Relaxed surfaces of RuWO4 (P-421m)

Miller indices refer to the conventional cell with roughly a = 4.8 Å, c = 5.7 Å. A slab's termination, or an adsorbate's site, needn't be the most stable one. Unless it was free, the lattice is the bulk crystal's, which may come from another functional.

A (110) slab (32 O, 8 Ru and 8 W atoms), relaxed in r2SCAN:
48
Lattice="5.7279 0 0 0 6.7349 0 0 0 27.6833" pbc="T T F"
O 5.016 1.684 7.192
O 2.278 1.684 7.468
W 3.774 1.684 8.472
Ru 0.704 1.684 8.694
O 0.859 3.643 8.734
O 3.534 3.741 8.676
O 3.534 6.362 8.676
O 0.859 6.46 8.734
Ru 5.162 5.051 8.871
W 2.071 5.051 9.044
O 4.889 1.684 10.041
O 2.176 1.684 10.153
O 4.885 5.051 10.786
O 2.13 5.051 10.857
W 1.995 1.684 12.001
Ru 5.002 1.684 12.025
O 0.742 0.286 12.144
O 3.456 0.27 12.132
O 0.742 3.081 12.144
O 3.456 3.097 12.132
Ru 0.606 5.051 12.245
W 3.717 5.051 12.299
O 2.213 5.051 13.563
O 4.929 5.051 13.696
O 4.929 1.684 13.987
O 2.213 1.684 14.121
Ru 0.606 1.684 15.438
W 3.717 1.684 15.384
O 0.742 3.653 15.539
O 0.742 6.449 15.539
O 3.456 3.638 15.552
O 3.456 6.465 15.552
W 1.995 5.051 15.683
Ru 5.002 5.051 15.658
O 2.13 1.684 16.826
O 4.885 1.684 16.897
O 2.176 5.051 17.53
O 4.889 5.051 17.642
W 2.071 1.684 18.639
Ru 5.162 1.684 18.813
O 0.859 0.275 18.949
O 0.859 3.092 18.949
O 3.534 0.373 19.007
O 3.534 2.994 19.007
Ru 0.704 5.051 18.989
W 3.774 5.051 19.212
O 2.278 5.051 20.215
O 5.016 5.051 20.491

A (211) slab (48 O, 12 Ru and 12 W atoms), relaxed in r2SCAN with the first 29 atoms held:
72
Lattice="7.4491 0 0 -1.3598 8.7361 0 0 0 27.2474" pbc="T T F"
O 2.921 1.107 11.362
O 0.277 0.115 11.537
Ru -0.508 6.844 11.67
O -0.039 4.875 11.753
O 4.682 3.978 11.892
W 1.338 1.663 12.199
O 3.861 8.229 12.439
W 1.544 5.414 12.6
O 1.245 7.265 12.595
O 2.066 3.444 12.71
O 7.01 2.367 12.913
Ru 3.39 0.233 13.129
O 5.966 6.774 13.359
O 3.321 5.781 13.533
O 4.365 1.805 13.749
Ru 3.896 3.774 13.667
O 1.637 0.908 13.889
W 4.383 7.329 14.195
O 0.816 5.159 14.436
W 5.948 2.344 14.597
O 5.65 4.195 14.591
O 6.47 0.374 14.706
O 2.605 8.033 14.909
Ru 6.435 5.899 15.125
O 2.921 3.704 15.355
O 0.277 2.711 15.529
Ru 0.852 0.704 15.663
O -0.039 7.471 15.745
O 4.682 6.574 15.885
O 0.481 2.512 7.27
O 1.563 7.396 7.359
O -0.922 6.28 7.579
Ru -0.398 4.284 7.708
W -0.007 7.645 8.279
O 2.09 0.89 8.634
O 1.313 4.627 8.565
O 3.79 5.59 8.61
W 1.51 2.729 8.769
O 5.691 8.5 8.999
Ru 2.039 6.365 9.095
O 3.335 3.083 9.328
O 5.973 4.181 9.299
Ru 3.904 1.117 9.687
O 3.017 7.915 9.746
O 0.345 7.047 9.953
W 4.408 4.819 10.144
O 0.714 2.541 10.42
W 4.625 8.506 10.519
O 5.629 1.614 10.576
O 5.151 6.498 10.738
O 2.594 5.396 10.882
Ru 6.4 3.321 11.135
W 1.437 4.244 16.28
O 5.231 2.154 16.406
O 2.609 1.145 16.56
O 2.078 6 16.743
W 1.47 8.005 16.686
O -0.419 4.97 16.899
Ru 3.391 2.852 17.132
O 7.277 0.555 17.413
O 3.287 8.313 17.541
Ru 4.14 6.489 17.693
O 1.597 3.508 17.94
O 4.373 4.486 17.948
O 0.518 7.672 18.213
W 5.661 1.059 18.345
W 6.119 4.594 18.46
O 4.067 1.839 18.705
Ru 6.05 7.712 18.721
O 6.457 2.871 18.91
O 6.349 5.783 19.75
O 6.079 0.082 19.809

A (001) slab (16 O, 4 Ru and 4 W atoms), relaxed in r2SCAN:
24
Lattice="4.7623 0 0 0 4.7623 0 0 0 24.8739" pbc="T T F"
O 1.398 0.984 7.52
Ru 0 2.381 7.529
O 3.365 3.779 7.52
W 2.381 0 8.656
O 3.764 1.383 8.95
O 0.998 3.379 8.95
O 1.395 0.986 10.23
O 3.367 3.776 10.23
W 0 2.381 10.43
O 3.756 1.375 11.662
O 1.006 3.387 11.662
Ru 2.381 0 11.781
Ru 0 2.381 13.093
O 1.375 1.006 13.212
O 3.387 3.756 13.212
W 2.381 0 14.444
O 3.776 1.395 14.644
O 0.986 3.367 14.644
O 1.383 0.998 15.924
O 3.379 3.764 15.924
W 0 2.381 16.218
Ru 2.381 0 17.345
O 3.779 1.398 17.354
O 0.984 3.365 17.354

A (102) slab (40 O, 10 Ru and 10 W atoms), relaxed in r2SCAN:
60
Lattice="4.7623 0 0 0 11.1143 0 0 0 26.1313" pbc="T T F"
O 3.407 1.799 7.308
O 3.553 10.07 7.39
O 3.924 4.654 7.496
O 3.454 7.353 7.631
Ru 2.529 3.251 8.035
Ru 4.578 0.629 8.159
W 4.608 6.083 8.341
W 2.494 9.008 8.371
O 1.078 7.66 8.591
O 1.029 2.18 8.775
O 1.274 10.366 8.855
O 1.436 4.98 8.96
O 3.344 3.264 9.892
O 3.394 8.745 9.925
O 3.688 0.427 9.962
O 3.761 5.904 9.955
W 4.735 1.939 10.342
Ru 0.085 7.548 10.537
Ru 2.337 10.314 10.691
W 2.29 4.759 10.776
O 1.42 6.338 11.226
O 1.33 0.927 11.312
O 0.932 3.521 11.266
O 0.945 9.093 11.488
O 3.814 1.891 12.183
O 3.362 4.577 12.321
O 3.924 7.525 12.343
O 3.388 10.242 12.486
W 2.433 0.762 12.946
Ru 2.412 6.268 12.997
Ru 0.031 3.499 13.134
W 0.052 9.005 13.185
O 1.006 10.64 13.645
O 1.542 2.242 13.788
O 0.98 5.19 13.81
O 1.433 7.876 13.949
O 3.326 0.674 14.643
O 3.711 8.841 14.819
O 3.801 3.43 14.905
O 3.313 6.246 14.865
W 4.671 5.008 15.355
Ru 4.718 10.568 15.441
Ru 2.466 2.219 15.594
W 2.353 7.829 15.789
O 1.013 1.022 16.206
O 1.38 3.863 16.176
O 0.962 6.503 16.239
O 1.307 9.34 16.17
O 3.818 4.787 17.171
O 3.655 10.516 17.276
O 3.411 7.587 17.357
O 3.459 2.107 17.541
W 0.113 0.759 17.76
W 2.227 3.684 17.79
Ru 2.197 9.139 17.972
Ru 0.148 6.516 18.096
O 1.073 2.414 18.5
O 1.543 5.113 18.635
O 1.172 10.812 18.741
O 1.026 7.968 18.824
